Relaxed crystal structures

ReB2 (P63/mmc), relaxed in r2SCAN:
{"group": "P6_3/mmc", "cell": {"a": 2.966, "c": 13.991}, "sites": [["Re", "4f", "1/3", "2/3", 0.1301], ["B", "2b", 0, 0, 0.25], ["B", "2d", "1/3", "2/3", 0.75], ["B", "4f", "1/3", "2/3", 0.9765]]}

TaWB6 (R3m), relaxed in r2SCAN:
{"group": "R3m", "cell": {"a": 5.22, "c": 9.614}, "sites": [["W", "3a", 0, 0, 0.166], ["Ta", "3a", 0, 0, 0.8365], ["B", "18c", 0.335, -0.0001, 0.0008]]}

WReB6 (R3m), relaxed in r2SCAN:
{"group": "R3m", "cell": {"a": 5.18, "c": 9.368}, "sites": [["W", "3a", 0, 0, 0.166], ["Re", "3a", 0, 0, 0.8162], ["B", "18c", 0.3327, -0.0003, -0.0091]]}

WMoB6 (R3m), relaxed in r2SCAN:
{"group": "R3m", "cell": {"a": 5.201, "c": 9.365}, "sites": [["W", "3a", 0, 0, 0.166], ["Mo", "3a", 0, 0, 0.8351], ["B", "18c", 0.3349, -0.0002, 0.0007]]}

WCrB6 (R3m), relaxed in r2SCAN:
{"group": "R3m", "cell": {"a": 5.153, "c": 9}, "sites": [["W", "3a", 0, 0, 0.166], ["Cr", "3a", 0, 0, 0.8365], ["B", "18c", 0.335, 0.0021, 0]]}

WB3 (C2/m), relaxed in r2SCAN:
{"group": "C2/m", "cell": {"a": 8.15, "b": 2.996, "c": 6.041, "beta": 99.65}, "sites": [["W", "4i", 0.3296, 0, 0.3349], ["B", "4i", 0.2824, 0, 0.9464], ["B", "4i", 0.5948, 0, 0.252], ["B", "4i", 0.9549, 0, 0.6282]]}
